Relaxed point defects in Hf5Al2C3 (R-3m)

Each is one defect in a periodic cell, named by the atoms that it adds and removes. Nearby atoms may have rearranged, and its site needn't be the most stable one. Unless it was free, the lattice is the bulk crystal's, which may come from another functional.

One interstitial Co atom (Al14C21CoHf35, net moment 1.4 μB), relaxed in r2SCAN with the lattice free:
71
Lattice="-8.1996 -2.8404 0 14.7593 -2.8404 0 24.5988 -4.734 16.9905" pbc="T T T"
Hf 8.213 -2.835 0.011
C -3.268 -3.784 1.38
C 0.013 -3.782 1.38
C 3.293 -3.78 1.38
C 6.573 -3.783 1.38
C 9.854 -3.782 1.38
C 13.133 -3.782 1.378
C 1.656 -0.943 1.38
Hf 1.654 -4.728 2.555
Hf 4.935 -4.729 2.551
Hf 8.213 -4.73 2.555
Hf 11.492 -4.727 2.551
Hf 14.772 -4.731 2.551
Hf 3.293 -1.889 2.557
Hf 6.572 -1.888 2.555
Al 9.85 -5.654 4.902
Al 13.129 -5.669 4.902
Al 16.395 -5.69 4.902
Al 4.954 -2.844 4.902
Al 8.213 -2.835 4.904
Al 11.501 -2.835 4.902
Al 14.769 -2.842 4.902
Hf 4.937 -4.736 7.241
Hf 8.196 -4.729 7.233
Hf 11.497 -4.723 7.241
Hf 14.765 -4.729 7.241
Hf 18.053 -4.729 7.205
Hf 21.341 -4.714 7.233
Hf 24.621 -4.744 7.233
C 11.493 -6.607 8.464
C 14.781 -6.621 8.482
C 18.067 -6.63 8.464
C 21.327 -6.616 8.482
C 9.851 -3.791 8.482
C 13.133 -3.782 8.468
C 16.399 -3.791 8.464
Hf 9.814 -5.697 9.691
Hf 16.45 -5.699 9.691
Hf 22.972 -5.676 9.723
Hf 19.694 -5.632 9.691
Hf 6.554 -5.676 9.784
Hf 13.142 -5.659 9.784
Hf 26.262 -5.692 9.784
Co 27.892 -6.623 11.796
Al 25.978 -7.885 12.102
Al 16.284 -7.505 12.067
Al 23.092 -7.49 12.067
Al 19.557 -7.174 12.102
Al 21.341 -4.872 12.067
Al 15.183 -4.809 12.102
Al 18.053 -4.729 12.065
Hf 21.317 -8.514 14.377
Hf 27.902 -8.504 14.377
Hf 22.972 -5.676 14.428
Hf 26.258 -5.69 14.377
Hf 24.573 -8.537 14.461
Hf 16.451 -5.7 14.461
Hf 19.694 -5.631 14.461
C 29.532 -9.461 15.598
C 26.259 -9.443 15.615
C 18.066 -6.638 15.615
C 21.331 -6.623 15.598
C 24.614 -6.624 15.598
C 27.892 -6.623 15.577
C 31.152 -6.627 15.615
Hf 16.419 -7.578 16.982
Hf 19.695 -7.574 16.973
Hf 22.962 -7.57 16.982
Hf 26.256 -7.565 16.973
Hf 29.527 -7.569 16.973
Hf 36.096 -7.56 16.982
